Relaxed structures: Fm-3m Li2Te(111) on Fm-3m SnF3(111)

7 cells of Li2Te(111) on 4 of SnF3(111), with [12-3] along [10-1]; the film is strained by +1.2% and +1.2% in the plane and −0.4% along its normal. The learned potential PET-MAD placed the film on the substrate, for up to three pairs of terminations. DFT then relaxed up to 6 Å on each side of the interface, with the rest of the substrate held and the rest of the film rigid, and the same atoms of each slab alone.

The interface (96 F, 70 Li, 32 Sn and 35 Te atoms), relaxed in r2SCAN+rVV10:
233
Lattice="-12.279 0 0 6.1395 -10.634 0 0 0 50.4" pbc="T T F"
F 0.675 -10.2 7.277
F -2.395 -4.883 7.277
Sn -3.738 -9.293 7.37
Sn -6.807 -3.976 7.37
F -8.034 -6.044 7.772
F -11.104 -0.727 7.772
F -6.249 -9.078 7.972
F -9.319 -3.761 7.972
F -1.989 -10.432 8.126
F -5.059 -5.115 8.126
F -3.271 -7.335 8.329
F -6.341 -2.018 8.329
Sn -3.203 -5.398 8.925
Sn -6.273 -0.081 8.925
F 1.452 -6.179 9.098
F -1.618 -0.862 9.098
Sn -6.048 -10.578 9.246
Sn -9.118 -5.261 9.246
F -4.21 -9.594 9.447
F -7.28 -4.277 9.447
F -0.217 -8.85 9.641
F -3.287 -3.533 9.641
F -1.484 -5.789 9.849
F -4.554 -0.472 9.849
F 3.814 -6.607 10.506
F 0.744 -1.29 10.506
F -4.086 -5.973 10.569
F -7.156 -0.656 10.569
F -6.669 -9.483 10.75
F -9.739 -4.166 10.75
Sn 0.003 -7.042 11.091
Sn -3.067 -1.725 11.091
Sn -6.191 -7.158 11.225
Sn -9.261 -1.841 11.225
F -3.07 -10.481 12.56
F 3.07 -10.481 12.56
F -4.472 -8.052 12.56
F -1.668 -8.052 12.56
F 1.667 -8.052 12.56
F 4.472 -8.052 12.56
F -6.14 -5.164 12.56
F 0 -5.164 12.56
F -7.542 -2.735 12.56
F -4.737 -2.735 12.56
F -1.402 -2.735 12.56
F 1.402 -2.735 12.56
Sn -3.07 -8.862 13.704
Sn 3.07 -8.862 13.704
Sn -6.14 -3.545 13.704
Sn 0 -3.545 13.704
F -4.472 -9.671 14.849
F -1.668 -9.671 14.849
F 1.667 -9.671 14.849
F 4.472 -9.671 14.849
F -3.07 -7.242 14.849
F 3.07 -7.242 14.849
F -7.542 -4.354 14.849
F -4.737 -4.354 14.849
F -1.402 -4.354 14.849
F 1.402 -4.354 14.849
F -6.14 -1.925 14.849
F 0 -1.925 14.849
Sn -3.07 -5.317 16.211
Sn 3.07 -5.317 16.211
Sn -6.14 0 16.211
Sn 0 0 16.211
F -6.14 -8.709 17.573
F 0 -8.709 17.573
F -7.542 -6.28 17.573
F -4.737 -6.28 17.573
F -1.402 -6.28 17.573
F 1.402 -6.28 17.573
F -9.209 -3.392 17.573
F -3.07 -3.392 17.573
F -10.612 -0.963 17.573
F -7.807 -0.963 17.573
F -4.472 -0.963 17.573
F -1.667 -0.963 17.573
Sn -6.139 -7.089 18.717
Sn 0 -7.089 18.717
Sn -9.209 -1.772 18.717
Sn -3.07 -1.772 18.717
F -7.542 -7.899 19.862
F -4.737 -7.899 19.862
F -1.402 -7.899 19.862
F 1.402 -7.899 19.862
F -6.14 -5.47 19.862
F 0 -5.47 19.862
F -10.612 -2.582 19.862
F -7.807 -2.582 19.862
F -4.472 -2.582 19.862
F -1.668 -2.582 19.862
F -9.209 -0.153 19.862
F -3.07 -0.153 19.862
Sn -2.989 -8.809 21.198
Sn 3.113 -8.815 21.232
Sn -6.126 -3.612 21.235
Sn -0.019 -3.455 21.246
F 2.125 -6.376 21.652
F 5.381 -9.327 21.94
F -4.704 -0.002 21.989
F -2.478 -6.795 22.064
F -1.08 -9.554 22.229
F -7.847 -4.735 22.163
F -0.231 -1.321 22.202
F -4.573 -5.044 22.385
F -1.901 -4.157 22.435
F 1.831 -3.929 22.896
F -6.75 -1.72 22.906
Sn 2.929 -5.533 23.198
Sn 0.115 -10.616 23.42
F -4.543 -9.958 23.398
F 3.909 -7.203 23.424
Sn 5.801 -10.446 23.501
Sn -2.97 -5.462 23.479
F 3.842 -10.512 23.8
F 0.969 -8.94 24.101
F -4.002 -6.915 24.344
F -1.373 -6.075 24.439
F 1.56 -6.224 24.521
F -3.451 -3.913 24.606
F -4.737 -0.852 24.697
F -1.257 -10.412 24.817
F -6.405 -8.996 24.836
Li -4.583 -8.595 24.9
Li 0.057 -7.268 24.857
F -8.696 -4.714 24.883
F 0.003 -1.198 24.855
Li 2.646 -9.979 25.169
Li -3.86 -2.352 25.55
Sn -9.419 -2.074 25.825
Sn -6.061 -5.096 26.021
Li 2.449 -5.655 26.083
Li -1.341 -10.202 26.62
Li -0.111 -1.312 26.652
Te -4.058 -10.16 27.408
Te 1.063 -3.728 27.54
Te -6.911 -2.412 27.475
Te -2.555 -0.755 27.527
Te 0.187 -8.23 27.568
Te -7.794 -6.772 27.647
Te -3.684 -5.348 27.683
Li 5.36 -9.349 28.275
Li -2.461 -7.776 28.349
Li -1.871 -3.324 28.351
Li -5.009 -0.055 28.455
Li 1.836 -6.341 28.655
Li -9.486 -1.911 28.763
Li -6.132 -4.88 28.872
Li -4.248 -9.9 30.336
Li 0.069 -8.343 30.336
Li -2.516 -0.775 30.315
Li -3.472 -5.341 30.439
Li 0.969 -3.782 30.42
Li -6.887 -2.273 30.447
Li -7.79 -6.853 30.464
Te 5.391 -9.385 31.258
Te -2.548 -7.867 31.295
Te -1.658 -3.312 31.28
Te -5.165 -0.258 31.297
Te 1.854 -6.322 31.369
Te -9.531 -1.782 31.396
Te -6.069 -4.796 31.466
Li -1.657 -10.387 32.264
Li 2.729 -8.868 32.264
Li -5.165 -7.349 32.264
Li -0.78 -5.83 32.264
Li -8.673 -4.311 32.264
Li -4.288 -2.792 32.264
Li 0.097 -1.272 32.264
Li 5.362 -9.374 34.139
Li -2.532 -7.855 34.139
Li 1.853 -6.336 34.139
Li -6.04 -4.817 34.139
Li -1.655 -3.298 34.139
Li -9.549 -1.779 34.139
Li -5.163 -0.26 34.139
Te -1.656 -10.388 35.066
Te 2.73 -8.869 35.066
Te -5.164 -7.349 35.066
Te -0.779 -5.83 35.066
Te -8.672 -4.311 35.066
Te -4.287 -2.792 35.066
Te 0.098 -1.273 35.066
Li -4.288 -9.881 35.991
Li 0.097 -8.362 35.991
Li -7.796 -6.843 35.991
Li -3.411 -5.324 35.991
Li 0.974 -3.804 35.991
Li -6.919 -2.285 35.991
Li -2.534 -0.766 35.991
Li -1.655 -10.387 37.867
Li 2.73 -8.868 37.867
Li -5.163 -7.349 37.867
Li -0.778 -5.83 37.867
Li -8.671 -4.311 37.867
Li -4.286 -2.792 37.867
Li 0.099 -1.272 37.867
Te -4.287 -9.881 38.793
Te 0.098 -8.362 38.793
Te -7.795 -6.843 38.793
Te -3.41 -5.324 38.793
Te 0.976 -3.805 38.793
Te -6.918 -2.286 38.793
Te -2.533 -0.766 38.793
Li 5.357 -9.376 39.715
Li -2.536 -7.857 39.715
Li 1.849 -6.338 39.715
Li -6.045 -4.819 39.715
Li -1.659 -3.299 39.715
Li -9.553 -1.78 39.715
Li -5.168 -0.261 39.715
Li -4.278 -9.878 41.573
Li 0.107 -8.358 41.573
Li -7.786 -6.839 41.573
Li -3.401 -5.32 41.573
Li 0.985 -3.801 41.573
Li -6.909 -2.282 41.573
Li -2.524 -0.763 41.573
Te 5.366 -9.377 42.521
Te -2.528 -7.857 42.521
Te 1.857 -6.338 42.521
Te -6.036 -4.819 42.521
Te -1.651 -3.3 42.521
Te -9.545 -1.781 42.521
Te -5.159 -0.262 42.521
Li -1.65 -10.387 43.152
Li 2.735 -8.868 43.152
Li -5.159 -7.349 43.152
Li -0.773 -5.83 43.152
Li -8.667 -4.311 43.152
Li -4.282 -2.792 43.152
Li 0.104 -1.273 43.152

The strained slab of Fm-3m Li2Te(111) alone (70 Li and 35 Te atoms), relaxed in r2SCAN+rVV10:
105
Lattice="-12.279 0 0 6.1395 -10.634 0 0 0 30.24" pbc="T T F"
Li -1.675 -10.377 7.052
Li 2.713 -8.857 7.056
Li -5.182 -7.338 7.054
Li -0.796 -5.82 7.059
Li -8.691 -4.3 7.054
Li -4.306 -2.78 7.056
Li 0.079 -1.262 7.051
Te -4.307 -9.873 7.682
Te 0.079 -8.354 7.683
Te -7.815 -6.834 7.682
Te -3.429 -5.315 7.682
Te 0.956 -3.796 7.683
Te -6.938 -2.276 7.681
Te -2.552 -0.758 7.683
Li 5.346 -9.369 8.627
Li -2.553 -7.849 8.63
Li 1.837 -6.33 8.63
Li -6.061 -4.811 8.628
Li -1.674 -3.289 8.631
Li -9.568 -1.771 8.629
Li -5.185 -0.249 8.627
Li -4.316 -9.875 10.482
Li 0.074 -8.351 10.482
Li -7.817 -6.838 10.484
Li -3.436 -5.319 10.481
Li 0.951 -3.795 10.477
Li -6.941 -2.276 10.481
Li -2.561 -0.763 10.482
Te 5.336 -9.369 11.411
Te -2.558 -7.85 11.412
Te 1.827 -6.332 11.412
Te -6.066 -4.812 11.411
Te -1.681 -3.292 11.411
Te -9.574 -1.774 11.411
Te -5.19 -0.255 11.412
Li -1.683 -10.383 12.3
Li 2.703 -8.863 12.3
Li -5.191 -7.344 12.3
Li -0.806 -5.825 12.3
Li -8.699 -4.306 12.3
Li -4.314 -2.787 12.3
Li 0.071 -1.268 12.3
Li 5.336 -9.37 14.176
Li -2.558 -7.851 14.176
Li 1.828 -6.331 14.176
Li -6.066 -4.812 14.176
Li -1.681 -3.293 14.176
Li -9.574 -1.774 14.176
Li -5.189 -0.255 14.176
Te -1.681 -10.383 15.102
Te 2.704 -8.864 15.102
Te -5.19 -7.345 15.102
Te -0.804 -5.825 15.102
Te -8.698 -4.306 15.102
Te -4.313 -2.787 15.102
Te 0.073 -1.268 15.102
Li -4.314 -9.876 16.028
Li 0.071 -8.357 16.028
Li -7.822 -6.838 16.028
Li -3.437 -5.319 16.028
Li 0.949 -3.8 16.028
Li -6.945 -2.28 16.028
Li -2.56 -0.761 16.028
Li -1.681 -10.382 17.903
Li 2.705 -8.863 17.903
Li -5.189 -7.344 17.903
Li -0.804 -5.825 17.903
Li -8.697 -4.306 17.903
Li -4.312 -2.787 17.903
Li 0.073 -1.268 17.903
Te -4.313 -9.877 18.83
Te 0.073 -8.357 18.83
Te -7.821 -6.838 18.83
Te -3.436 -5.319 18.83
Te 0.95 -3.8 18.83
Te -6.944 -2.281 18.83
Te -2.559 -0.762 18.83
Li 5.332 -9.371 19.751
Li -2.562 -7.852 19.751
Li 1.823 -6.333 19.751
Li -6.07 -4.814 19.751
Li -1.685 -3.295 19.751
Li -9.579 -1.776 19.751
Li -5.193 -0.256 19.751
Li -4.304 -9.873 21.609
Li 0.082 -8.354 21.609
Li -7.812 -6.835 21.609
Li -3.427 -5.315 21.609
Li 0.959 -3.796 21.609
Li -6.935 -2.277 21.609
Li -2.55 -0.758 21.609
Te 5.34 -9.372 22.557
Te -2.554 -7.853 22.557
Te 1.832 -6.333 22.557
Te -6.062 -4.814 22.557
Te -1.677 -3.295 22.557
Te -9.57 -1.776 22.557
Te -5.185 -0.257 22.557
Li -1.676 -10.383 23.189
Li 2.709 -8.864 23.189
Li -5.185 -7.344 23.189
Li -0.799 -5.825 23.189
Li -8.693 -4.306 23.189
Li -4.307 -2.787 23.189
Li 0.078 -1.268 23.189
